Relaxed structures: amorphous SiO2/HfO2 with an oxide layer of 75% Te and 25% Mo

Each slab has the added oxide between SiO2 below and HfO2 above. Learned potentials melted, quenched and relaxed it. DFT then relaxed only its middle, for up to 12 steps.

A slab (Hf24Mo2O114Si24Te6), relaxed in r2SCAN:
170
Lattice="10.5 0 0 0 10.5 0 0 0 30" pbc="T T F"
O 6.755 5.609 5.211
O 3.919 6.022 5.201
O 9.316 6.219 5.218
O 10.026 8.776 5.217
O 8.464 3.611 5.385
O 1.366 6.71 5.384
O 8.96 0.891 5.6
Si 8.218 5.173 5.784
Si 10.4 7.28 5.785
O 2.693 2.35 5.898
Si 5.292 5.45 5.884
O 5.055 3.831 5.952
O 0.951 0.298 6.065
Si 9.948 10.167 6.068
Si 2.692 6.386 6.235
Si 8.991 2.382 6.304
O 4.995 1.237 6.592
Si 4.161 2.634 6.57
O 0.071 2.704 6.577
Si 1.38 1.749 6.663
O 3.12 7.67 7.129
O 5.299 9.043 7.204
O 2.547 5.173 7.328
O 5.401 6.365 7.251
O 8.339 5.241 7.403
O 10.437 7.407 7.416
O 9.418 9.768 7.566
Si 5.199 0.071 7.718
O 8.08 2.36 7.658
Si 4.609 7.704 7.786
O 3.86 3.095 8.092
O 1.715 1.569 8.227
O 6.625 0.3 8.426
Si 9.597 8.398 8.416
O 3.906 0.121 8.697
Si 3.162 4.442 8.656
O 8.208 7.57 8.685
Si 8.342 5.941 8.844
Si 7.501 1.54 8.895
O 1.756 4.098 9.324
Si 2.556 0.781 9.405
O 4.948 7.88 9.384
O 4.268 5.128 9.564
O 6.535 2.564 9.678
O 6.994 5.447 9.696
O 9.731 5.595 9.659
O 8.584 0.952 9.947
O 10.145 8.821 9.851
O 1.949 9.897 10.038
Si 5.588 5.239 10.517
O 2.442 1.984 10.591
Si 1.326 3.239 10.601
O 10.403 2.528 10.68
O 1.311 7.143 10.69
Si 1 8.77 10.73
Si 5.64 7.903 10.877
Si 0.183 5.954 10.961
O 7.256 7.89 11.195
Si 9.181 1.69 11.27
Si 6.408 2.602 11.299
O 0.999 4.618 11.539
O 5.155 6.48 11.47
O 5.65 3.994 11.555
O 5.144 9.244 11.699
O 5.593 1.327 11.849
O 7.957 2.59 11.869
O 9.607 6.532 12.032
O 0.789 9.163 12.278
Te 6.736 10.214 12.297
O 9.62 0.634 12.403
Mo 8.094 7.198 12.98
Si 0.344 10.41 13.25
O 7.143 5.862 13.28
O 1.543 0.947 13.49
O 7.11 8.749 13.571
Te 2.92 4.279 13.694
O 6.755 0.721 14.016
O 1.104 3.603 14.13
O 9.037 7.351 14.505
O 10.321 9.813 14.659
O 3.374 2.694 14.811
O 2.966 5.71 14.761
O 9.228 2.097 15.088
Te 1.577 2.114 15.287
Mo 7.809 1.169 15.445
Te 2.582 8.954 15.485
O 4.241 8.153 15.974
O 1.17 7.901 16.133
Hf 9.654 8.503 16.133
O 8.2 10.138 16.339
O 6.856 2.148 16.48
Te 9.608 4.801 16.464
O 6.939 7.608 16.553
O 1.636 3.375 16.789
O 7.787 4.548 16.779
O 2.516 10.151 16.913
Si 5.527 8.283 17.01
O 9.373 6.581 17.051
O 5.751 9.752 17.613
O 9.505 8.948 18.12
O 9.739 3.995 18.196
Hf 7.402 6.559 18.286
O 5.136 7.267 18.267
O 8.818 1.386 18.364
Hf 7.65 3.07 18.51
Te 2.572 6.568 18.613
Hf 7.612 10.194 18.613
O 0.855 1.369 18.673
Hf 1.929 3.184 18.743
O 1.175 5.284 18.846
O 6.41 1.484 18.9
O 3.541 4.46 18.942
O 6.53 4.81 18.89
O 1.504 8.239 18.961
Hf 2.14 10.314 18.971
O 3.274 1.696 19.182
O 7.173 8.306 19.282
O 8.924 6.489 19.644
O 3.81 9.814 19.9
Hf 9.91 1.4 20.131
Hf 10.107 8.36 20.066
Hf 4.948 1.226 20.202
Hf 4.989 4.945 20.221
Hf 10.094 4.958 20.222
O 3.533 6.742 20.242
Hf 5.244 8.341 20.162
O 8.695 3.192 20.265
O 8.868 10.152 20.3
O 0.852 3.193 20.573
O 0.867 10.137 20.604
O 5.624 3.109 20.732
O 6.158 10.131 20.696
O 6.081 6.573 20.764
O 0.603 6.668 20.815
O 4.853 1.377 22.335
O 10.103 1.382 22.333
O 4.857 4.878 22.336
O 10.106 4.883 22.334
O 4.859 8.383 22.338
O 10.11 8.375 22.336
O 2.128 1.377 22.529
O 7.377 1.378 22.532
O 2.132 4.878 22.531
O 7.381 4.879 22.53
O 2.137 8.377 22.529
O 7.384 8.376 22.531
Hf 1.014 3.128 22.816
Hf 6.263 3.128 22.819
Hf 1.016 6.628 22.82
Hf 6.267 6.627 22.82
Hf 1.016 10.126 22.816
Hf 6.265 10.126 22.82
Hf 3.599 1.376 23.918
Hf 8.848 1.378 23.917
Hf 3.599 4.875 23.919
Hf 8.851 4.878 23.919
Hf 3.602 8.376 23.921
Hf 8.853 8.376 23.919
O 2.45 3.125 24.345
O 4.891 3.127 24.288
O 7.7 3.129 24.346
O 10.141 3.13 24.285
O 2.453 6.628 24.349
O 4.894 6.625 24.289
O 7.704 6.627 24.348
O 10.145 6.627 24.291
O 2.452 10.125 24.345
O 4.894 10.128 24.293
O 7.703 10.126 24.346
O 10.143 10.129 24.284

A slab (Hf24Mo2O114Si24Te6), relaxed in r2SCAN:
170
Lattice="10.5 0 0 0 10.5 0 0 0 30" pbc="T T F"
O 10.116 6.56 5.142
O 10.09 9.16 5.072
O 9.346 1.275 5.156
O 9.196 4.045 5.288
O 2.081 8.043 5.381
Si 0.441 7.893 5.653
O 7.469 5.895 5.822
Si 9.2 10.285 5.848
Si 9.087 5.543 5.933
O 7.614 9.796 5.944
O 4.703 9.292 5.972
O 5.853 1.203 6.138
Si 9.341 2.633 6.077
O 4.55 5.86 6.129
Si 3.198 8.731 6.454
Si 6.062 10.117 6.484
O 5.995 3.833 6.599
Si 6.083 5.442 6.595
O 0.166 2.857 6.979
O 2.293 9.936 7.048
Si 6.465 2.39 7.081
O 8.076 2.392 7.057
Si 3.392 6.002 7.33
O 0.282 7.858 7.295
O 10.027 10.475 7.253
O 1.754 5.787 7.396
O 9.614 5.577 7.51
O 3.493 7.612 7.606
Si 1.002 10.329 7.948
O 6.267 6.156 8.038
Si 0.398 6.431 8.105
O 6.15 9.936 8.1
O 3.85 4.76 8.3
O 1.461 1.271 8.529
Si 0.568 2.601 8.521
O 6.029 2.026 8.599
O 1.495 3.751 9.16
Si 6.25 0.558 9.273
O 0.781 9.456 9.275
O 9.714 2.394 9.372
Si 3.015 4.157 9.56
Si 6.39 6.058 9.623
O 0.368 6.586 9.745
O 7.75 0.513 9.923
O 6.473 4.48 10.068
O 7.768 6.684 10.208
O 5.042 0.294 10.292
O 3.737 2.933 10.341
O 5.232 6.969 10.346
Si 8.956 1.478 10.464
O 2.985 5.416 10.546
Si 0.872 9.938 10.812
O 10.146 0.525 11.125
O 2.394 10.447 11.061
O 8.163 2.605 11.363
Si 0.361 6.998 11.375
Si 7.03 3.784 11.453
Si 3.962 10.487 11.462
O 0.742 8.551 11.616
Si 7.884 6.561 11.835
Si 4.156 2.844 11.924
Si 5.102 7.539 11.884
O 4.482 9.046 12.04
O 9.417 6.905 12.12
O 5.718 3.173 12.155
Si 2.889 5.518 12.159
O 7.629 5.021 12.316
O 1.369 6.088 12.293
O 3.997 1.305 12.443
O 6.647 7.454 12.466
O 4.048 6.551 12.642
O 3.226 3.979 12.679
Te 8.496 1.26 14.506
O 9.53 9.745 14.612
O 9.94 4.848 14.681
O 7.414 2.972 14.771
O 2.455 5.284 15.093
O 5.21 4.679 15.181
O 7.2 0.378 15.488
O 0.627 7.266 15.463
O 2.233 0.707 15.554
O 9.794 1.772 15.693
Te 3.478 3.775 15.734
Te 7.046 4.603 15.667
Mo 0.618 5.361 15.783
Te 3.627 10.082 15.85
Mo 9.782 8.511 15.876
O 8.381 7.573 16.015
O 1.301 3.424 16.228
O 4.775 1.036 16.501
Te 0.597 1.94 17.278
Te 6.468 0.806 17.412
O 6.849 3.987 17.391
O 10.402 5.323 17.359
O 10.178 9.286 17.411
O 3.572 4.337 17.454
O 3.258 9.361 17.497
O 6.721 9.488 17.572
O 9.661 2.828 18.092
O 1.636 2.818 18.992
O 5.39 0.396 19.177
O 5.032 2.975 19.346
O 1.504 8.111 19.321
O 8.551 8.052 19.338
O 1.469 0.137 19.36
O 8.586 0.139 19.373
O 8.55 5.139 19.409
O 1.604 5.347 19.409
O 5.04 5.518 19.352
Hf 10.402 4.238 19.457
Hf 6.641 4.269 19.479
O 5.031 8.329 19.492
Hf 3.347 4.146 19.554
Hf 10.274 9.245 19.626
Hf 3.182 9.262 19.564
Hf 6.866 9.236 19.691
O 7.087 2.615 20.621
Hf 1.559 1.496 20.799
Hf 5.094 1.551 20.811
O 10.254 2.619 20.775
Hf 8.627 1.37 20.918
Hf 1.542 6.737 20.885
Hf 8.555 6.652 20.859
Hf 5.018 6.816 20.904
O 3.244 2.64 21.006
O 10.279 7.838 21.129
O 3.232 7.88 21.131
O 3.421 0.124 21.155
O 6.843 7.806 21.168
O 6.806 0.098 21.33
O 10.331 0.06 21.328
O 3.346 5.339 21.303
O 6.769 5.301 21.292
O 10.32 5.311 21.29
O 1.568 1.22 22.974
O 5.08 1.215 22.978
O 8.58 1.219 22.976
O 1.563 6.468 22.971
O 5.079 6.465 22.973
O 8.567 6.47 22.974
O 1.568 3.944 23.164
O 5.071 3.939 23.162
O 8.569 3.943 23.166
O 1.574 9.194 23.16
O 5.076 9.191 23.166
O 8.575 9.193 23.171
Hf 3.32 5.058 23.452
Hf 6.82 5.062 23.457
Hf 10.318 5.062 23.455
Hf 3.325 10.31 23.457
Hf 6.827 10.31 23.46
Hf 10.324 10.314 23.458
Hf 1.569 2.477 24.556
Hf 5.072 2.477 24.557
Hf 8.572 2.477 24.557
Hf 1.571 7.728 24.551
Hf 5.074 7.724 24.554
Hf 8.573 7.725 24.558
O 3.322 1.185 24.924
O 6.828 1.187 24.929
O 10.325 1.186 24.931
O 3.321 6.435 24.916
O 6.822 6.435 24.93
O 10.318 6.436 24.926
O 3.321 3.626 24.982
O 6.818 3.628 24.986
O 10.319 3.629 24.984
O 3.322 8.875 24.982
O 6.822 8.877 24.988
O 10.327 8.877 24.984

A slab (Hf24Mo2O114Si24Te6), relaxed in r2SCAN:
170
Lattice="10.5 0 0 0 10.5 0 0 0 30" pbc="T T F"
O 8.869 8.301 5.18
O 10.175 5.834 5.301
O 0.759 0.532 5.437
O 6.502 7.397 5.427
O 6.655 10.052 5.43
O 0.396 3.266 5.483
O 6.299 2.237 5.566
O 8.28 4 5.581
O 0.887 8.255 5.742
Si 7.415 8.677 5.824
Si 10.03 7.358 5.868
Si 9.808 4.388 5.976
O 5.803 4.938 5.979
Si 6.811 3.659 6.173
Si 0.844 1.93 6.288
Si 6.358 0.833 6.411
Si 0.954 9.727 6.423
Si 6.037 6.415 6.622
O 2.39 1.992 6.851
O 4.859 0.7 7.127
O 2.43 9.941 7.091
O 7.738 0.859 7.31
O 4.779 7.23 7.264
O 9.678 7.114 7.431
O 10.159 9.803 7.445
O 10.222 1.77 7.487
O 7.6 8.695 7.466
Si 3.263 0.778 7.561
O 9.866 4.404 7.59
O 6.827 3.411 7.769
O 7.197 6.24 7.781
Si 9.21 0.554 7.957
Si 8.287 7.394 8.199
O 2.878 5.903 8.331
O 4.265 3.652 8.588
Si 3.914 7.117 8.607
O 1.518 3.663 8.753
Si 5.819 3.417 8.986
Si 10.452 4.029 9.041
Si 2.891 4.427 9.09
O 3.074 8.382 9.142
O 3.309 0.879 9.167
O 9.06 0.607 9.545
O 5.956 1.986 9.682
O 4.948 6.804 9.833
O 8.692 7.443 9.764
O 9.699 2.938 9.938
O 10.459 5.44 9.891
O 6.353 4.522 10.032
Si 10.104 6.885 10.45
O 0.853 7.897 10.428
Si 2.362 8.439 10.608
O 2.838 4.504 10.742
Si 3.283 0.761 10.773
Si 9.143 1.669 10.905
Si 6.107 1.635 11.246
O 2.454 9.933 11.167
O 2.434 2.001 11.322
Si 4.706 6.896 11.434
O 4.772 0.725 11.501
O 7.597 1.105 11.468
Si 6.211 4.559 11.628
O 3.246 7.531 11.648
O 10.171 0.596 11.768
Si 2.403 3.478 11.955
O 9.611 6.841 12.001
O 6.01 3.036 12.134
O 4.91 5.429 12.088
O 5.955 7.727 12.11
O 8.244 9.094 12.088
O 7.418 5.474 12.189
O 9.064 2.866 12.279
Mo 7.764 7.333 12.461
O 0.979 3.74 12.635
O 3.472 3.467 13.159
Te 9.312 10.242 13.235
Si 10.004 3.626 13.325
O 10.491 8.822 13.617
O 1.656 6.528 13.743
O 9.733 5.129 13.913
Mo 0.057 6.845 14.136
O 8.062 7.319 14.11
O 7.244 10.01 14.543
O 9.888 2.727 14.741
Te 4.549 3.56 14.685
O 3.837 1.835 15.274
O 3.669 4.837 15.601
O 6.036 7.614 15.692
O 0.034 7.058 15.808
Te 6.109 9.604 15.894
Te 9.335 2.517 16.598
Te 2.93 1.628 17.006
O 7.768 3.536 17.052
Te 5.243 6.582 17.082
O 0.202 3.566 17.276
O 7.326 9.481 17.293
O 3.992 7.899 17.429
O 3.86 0.14 17.601
O 4.198 2.855 17.67
O 6.307 7.092 18.602
O 2.017 2.438 19.093
O 9.129 2.453 19.085
Hf 7.486 3.768 19.143
O 9.143 7.694 19.133
O 1.872 7.768 19.143
Hf 3.522 9.059 19.082
O 1.786 10.259 19.134
O 5.545 4.633 19.168
O 2.088 4.967 19.193
O 9.111 4.974 19.182
O 9.113 10.21 19.192
Hf 7.446 8.891 19.277
Hf 0.324 3.701 19.415
O 5.529 9.722 19.38
Hf 3.689 3.715 19.463
Hf 0.238 8.874 19.621
O 6.947 2.089 20.199
O 4.007 7.397 20.377
Hf 9.013 1.079 20.615
O 3.969 2.112 20.638
Hf 5.652 6.216 20.612
Hf 2.098 6.379 20.64
Hf 5.516 0.734 20.702
Hf 1.997 1.065 20.659
Hf 9.061 6.333 20.681
O 0.283 2.226 20.897
O 7.256 7.465 20.864
O 7.354 4.872 21.055
O 0.334 4.96 21.1
O 0.3 7.474 21.07
O 3.637 10.13 21.056
O 7.368 10.207 21.115
O 3.817 4.966 21.152
O 0.262 10.219 21.171
O 2.044 0.835 22.773
O 5.548 0.83 22.772
O 9.052 0.834 22.776
O 2.048 6.086 22.785
O 5.55 6.081 22.782
O 9.055 6.083 22.78
O 2.051 3.558 22.981
O 5.547 3.554 22.97
O 9.053 3.557 22.976
O 2.052 8.805 22.973
O 5.553 8.803 22.967
O 9.056 8.806 22.97
Hf 0.302 4.675 23.269
Hf 3.801 4.672 23.268
Hf 7.3 4.671 23.262
Hf 0.303 9.925 23.259
Hf 3.802 9.92 23.252
Hf 7.304 9.921 23.256
Hf 2.05 2.083 24.363
Hf 5.548 2.083 24.358
Hf 9.05 2.086 24.363
Hf 2.053 7.339 24.368
Hf 5.554 7.337 24.362
Hf 9.055 7.337 24.363
O 0.3 0.792 24.733
O 3.798 0.79 24.724
O 7.299 0.79 24.729
O 0.302 6.045 24.743
O 3.802 6.044 24.739
O 7.305 6.041 24.733
O 0.299 3.234 24.795
O 3.802 3.231 24.795
O 7.297 3.232 24.785
O 0.304 8.488 24.79
O 3.805 8.486 24.786
O 7.304 8.484 24.784

A slab (Hf24Mo2O114Si24Te6), relaxed in r2SCAN:
170
Lattice="10.5 0 0 0 10.5 0 0 0 30" pbc="T T F"
O 4.819 0.511 5.18
O 2.461 5.691 5.343
O 5.513 8.206 5.332
O 1.726 8.403 5.447
O 7.354 10.024 5.448
O 10.147 10.12 5.42
O 2.208 0.648 5.508
O 3.628 3.132 5.534
O 5.112 5.533 5.52
O 7.657 6.452 5.485
O 10.402 6.494 5.714
Si 5.764 9.775 5.775
Si 3.611 1.467 5.856
Si 3.704 4.766 5.946
Si 6.106 6.777 5.923
Si 1.202 9.896 5.926
Si 1.471 6.856 5.981
Si 8.765 9.824 6.264
Si 8.962 6.721 6.455
O 8.879 8.307 6.86
O 5.441 9.821 7.382
O 8.666 0.412 7.454
O 3.866 1.414 7.457
O 6.324 6.992 7.529
O 1.096 9.805 7.531
O 8.414 3.063 7.602
O 3.632 4.993 7.567
O 1.766 6.825 7.59
O 8.94 5.704 7.735
Si 5.03 0.634 8.274
O 6.371 1.542 8.324
Si 7.987 1.631 8.251
Si 3.048 6.274 8.412
Si 8.961 4.293 8.532
O 4.09 7.516 8.61
O 0.719 1.421 8.856
O 0.04 3.918 8.892
Si 5.628 7.203 8.94
Si 0.953 10.336 9.046
Si 0.936 2.81 9.641
O 2.507 3.16 9.692
O 7.841 4.349 9.721
O 10.226 9.513 9.735
O 4.657 0.205 9.752
O 8.578 1.639 9.821
O 5.659 5.837 9.802
O 6.281 8.383 9.782
O 2.536 5.915 9.902
O 2.18 10.179 10.101
O 5.178 3.372 10.272
Si 6.352 4.521 10.416
Si 3.519 0.156 10.893
Si 3.662 3.137 10.857
O 8.07 6.947 11.05
O 0.228 2.746 11.093
Si 7.089 8.214 11.173
Si 9.609 9.558 11.249
Si 9.337 1.9 11.268
Te 9.996 6.431 11.268
O 8 9.529 11.292
O 3.489 1.659 11.521
Si 2.703 5.84 11.521
O 9.921 0.503 11.876
O 3.306 4.361 11.868
O 6.685 4.659 11.978
O 10.198 8.226 12.044
O 3.701 6.972 12.078
O 3.862 9.598 12.053
O 1.243 6.041 12.196
O 8.408 2.723 12.289
O 6.042 8.122 12.391
O 9.304 5.231 12.555
Si 4.465 8.241 12.713
Si 8.013 4.222 12.802
O 7.578 4.322 14.333
O 4.344 8.294 14.331
O 9.68 0.683 14.769
O 9.98 3.42 14.947
O 4.787 2.05 15.076
Te 1.427 4.719 15.145
O 10.434 5.958 15.129
O 1.668 1.845 15.184
O 2.852 6.187 15.312
Te 10.359 7.859 15.551
Mo 0.11 1.624 15.845
Te 3.566 7.809 16.015
O 7.477 2.318 16.107
Te 8.447 3.957 16.057
O 8.636 7.857 16.118
Mo 5.531 2.127 16.574
O 1.47 4.293 16.913
O 5.071 7.306 16.929
O 6.257 0.287 17.072
O 5.544 3.855 17.108
O 0.772 7.57 17.135
O 0.276 0.356 17.168
O 9.777 2.947 17.312
Te 8.1 10.033 17.356
O 4.281 1.546 17.819
O 8.588 0.921 18.581
O 6.962 9.116 18.729
Hf 0.372 4.022 18.776
O 9.604 5.665 18.789
O 9.456 9.039 18.797
O 4.347 9.094 18.922
O 1.213 2.099 19.035
O 1.596 5.716 18.992
O 4.32 5.677 18.961
O 6.864 5.697 18.974
Hf 5.432 0.311 19.1
O 6.423 2.194 19.11
O 1.492 9.168 19.088
Hf 0.215 0.263 19.239
Hf 5.598 4.088 19.178
Hf 5.425 7.344 19.152
Hf 0.306 7.35 19.176
O 9.237 3.574 20.114
O 3.97 3.652 20.328
O 3.931 0.574 20.426
Hf 8.005 1.98 20.411
Hf 8.27 5.521 20.376
Hf 2.618 2.15 20.494
Hf 2.9 5.617 20.456
Hf 2.921 9.149 20.464
Hf 8.175 9.052 20.518
O 9.3 7.332 20.673
O 4.025 7.389 20.687
O 6.686 0.242 20.84
O 9.318 0.342 20.807
O 6.715 7.511 20.842
O 1.483 0.373 20.95
O 1.459 3.933 20.869
O 6.808 3.939 20.916
O 1.517 7.379 20.908
O 2.632 2.122 22.552
O 7.885 2.123 22.57
O 2.628 5.621 22.552
O 7.88 5.626 22.57
O 2.634 9.135 22.553
O 7.889 9.132 22.571
O 0.103 2.122 22.757
O 5.359 2.125 22.763
O 0.1 5.622 22.753
O 5.354 5.626 22.756
O 0.106 9.124 22.758
O 5.36 9.127 22.762
Hf 1.22 0.374 23.039
Hf 1.216 3.873 23.036
Hf 1.215 7.373 23.035
Hf 6.474 0.376 23.056
Hf 6.47 3.875 23.052
Hf 6.47 7.376 23.053
Hf 3.879 2.124 24.143
Hf 3.878 5.624 24.141
Hf 3.882 9.127 24.141
Hf 9.137 2.12 24.153
Hf 9.134 5.621 24.152
Hf 9.139 9.123 24.153
O 2.589 0.379 24.514
O 7.843 0.375 24.532
O 2.585 3.876 24.509
O 7.839 3.874 24.526
O 2.586 7.376 24.504
O 7.84 7.375 24.527
O 5.029 0.374 24.575
O 10.286 0.372 24.573
O 5.025 3.877 24.57
O 10.282 3.871 24.571
O 5.025 7.375 24.572
O 10.282 7.369 24.569

A slab (Hf24Mo2O114Si24Te6), relaxed in r2SCAN:
170
Lattice="10.5 0 0 0 10.5 0 0 0 30" pbc="T T F"
O 3.032 5.545 5.046
O 3.666 2.724 5.123
O 1.016 7.548 5.08
O 8.821 7.913 5.347
O 10.329 9.98 5.271
O 4.324 0.111 5.507
O 6.169 8.656 5.471
O 1.853 0.997 5.654
O 6.963 6.157 5.711
Si 2.386 6.914 5.728
O 3.54 8.05 5.708
Si 10.304 8.427 5.749
O 9.912 2.078 5.767
Si 3.625 4.202 5.812
Si 3.38 1.358 5.974
Si 7.364 7.682 6.014
Si 0.332 0.782 6.09
Si 4.714 9.126 6.052
O 7.902 3.769 6.199
O 5.187 4.408 6.18
O 10.488 4.592 6.491
Si 9.413 3.357 6.635
Si 6.7 4.818 6.557
O 2.556 3.998 7.036
O 1.871 6.428 7.212
Si 1.29 4.928 7.447
O 10.494 8.426 7.38
O 3.558 1.579 7.581
O 7.48 7.823 7.614
O 0.295 0.471 7.693
O 4.841 9.188 7.653
O 9.469 2.91 8.195
O 6.757 5.049 8.168
Si 10.331 9.633 8.469
O 4.723 3.605 8.795
Si 4.342 2.024 8.925
O 8.764 9.716 8.876
O 0.816 4.601 8.966
O 5.5 0.865 9.064
Si 7.814 8.416 9.059
Si 5.175 9.759 9.114
Si 5.79 4.686 9.404
Si 10.265 3.453 9.489
O 6.451 8.97 9.733
O 0.626 9.39 9.842
O 8.558 7.281 9.966
O 3.889 9.414 10.027
O 5.391 6.119 10.126
O 3.534 1.907 10.319
O 0.597 2.32 10.302
O 9.136 4.003 10.495
O 6.421 3.796 10.587
Si 0.536 9.364 11.468
Si 8.717 7.162 11.598
Si 3.622 9.181 11.614
Si 5.623 6.701 11.672
Si 3.713 1.704 11.918
Si 0.691 1.961 11.893
O 2.044 8.91 11.898
O 0.245 0.381 12.046
O 7.126 7.285 12.038
O 4.544 7.877 12.03
O 9.815 8.353 11.966
Si 9.041 4.112 12.115
Si 6.076 3.826 12.166
O 4.031 0.136 12.287
O 9.225 5.752 12.272
O 2.219 2.106 12.471
O 4.942 2.669 12.488
O 10.197 3.053 12.645
O 5.487 5.307 12.552
O 7.596 3.652 12.769
O 1.415 7.453 14.348
O 7.924 8.453 15.007
O 3.908 6.268 15.053
Te 9.514 9.452 15.432
O 1.417 4.801 15.482
Mo 2.241 6.462 15.462
Te 6.74 6.908 15.507
O 3.39 9.256 15.594
O 9.084 3.954 15.869
Te 5.706 2.811 16.137
O 6.381 4.66 16.127
O 5.533 0.584 16.408
O 8.84 0.275 16.548
Te 0.268 3.602 16.648
O 10.354 8.402 16.672
O 5.779 7.86 16.813
O 8.002 6.535 16.89
Mo 4.031 10.2 16.861
O 2.924 1.072 17.166
O 2.057 6.988 17.204
O 7.074 2.576 17.409
O 4.409 3.192 17.445
Hf 8.027 4.495 17.628
O 10.255 5.19 17.703
O 9.437 2.866 18.318
Te 4.42 5.505 18.332
Hf 0.321 7.221 18.333
Hf 8.317 0.967 18.455
O 4.059 9.4 18.477
O 1.562 3.432 18.645
O 6.301 5.55 18.578
Hf 7.027 7.728 18.57
Hf 3.103 2.23 18.93
O 7.258 9.71 18.856
O 8.993 7.83 18.956
O 9.663 0.125 19.618
O 2.077 0.634 19.632
O 8.477 4.94 19.639
O 4.409 6.978 19.583
O 1.195 8.416 19.733
O 4.035 4.363 19.793
O 0.87 5.874 19.836
Hf 10.401 4.058 19.892
O 4.624 1.431 20.114
O 7.399 1.806 20.053
Hf 2.937 9.168 20.217
O 7.039 7.585 20.591
Hf 8.505 9.18 20.706
O 0.394 2.567 21.049
Hf 0.71 0.7 21.235
Te 6.064 1.541 21.345
Hf 4.201 5.9 21.424
Hf 8.014 5.95 21.398
O 9.514 7.535 21.499
O 2.895 7.566 21.542
Hf 0.968 6.766 21.603
O 6.464 10.192 21.632
O 9.82 4.991 21.827
O 6.142 5.168 21.836
O 2.515 5.063 21.924
O 2.428 10.153 21.866
O 9.687 10.125 21.985
O 0.909 0.915 23.539
O 4.417 0.917 23.534
O 7.92 0.911 23.543
O 0.906 6.162 23.54
O 4.415 6.162 23.536
O 7.911 6.161 23.539
O 0.91 3.638 23.728
O 4.413 3.641 23.729
O 7.91 3.634 23.729
O 0.914 8.89 23.731
O 4.418 8.892 23.719
O 7.92 8.887 23.731
Hf 2.661 4.758 24.021
Hf 6.164 4.758 24.023
Hf 9.659 4.757 24.021
Hf 2.667 10.009 24.017
Hf 6.171 10.01 24.018
Hf 9.667 10.01 24.029
Hf 0.912 2.174 25.12
Hf 4.414 2.175 25.118
Hf 7.912 2.173 25.124
Hf 0.911 7.424 25.12
Hf 4.414 7.427 25.113
Hf 7.913 7.422 25.121
O 2.668 0.885 25.485
O 6.165 0.886 25.487
O 9.667 0.885 25.5
O 2.661 3.326 25.548
O 9.661 3.325 25.549
O 2.662 6.138 25.485
O 6.164 6.136 25.491
O 9.661 6.133 25.491
O 2.667 8.577 25.542
O 6.162 8.577 25.543
O 6.162 3.327 25.552
O 9.664 8.575 25.556
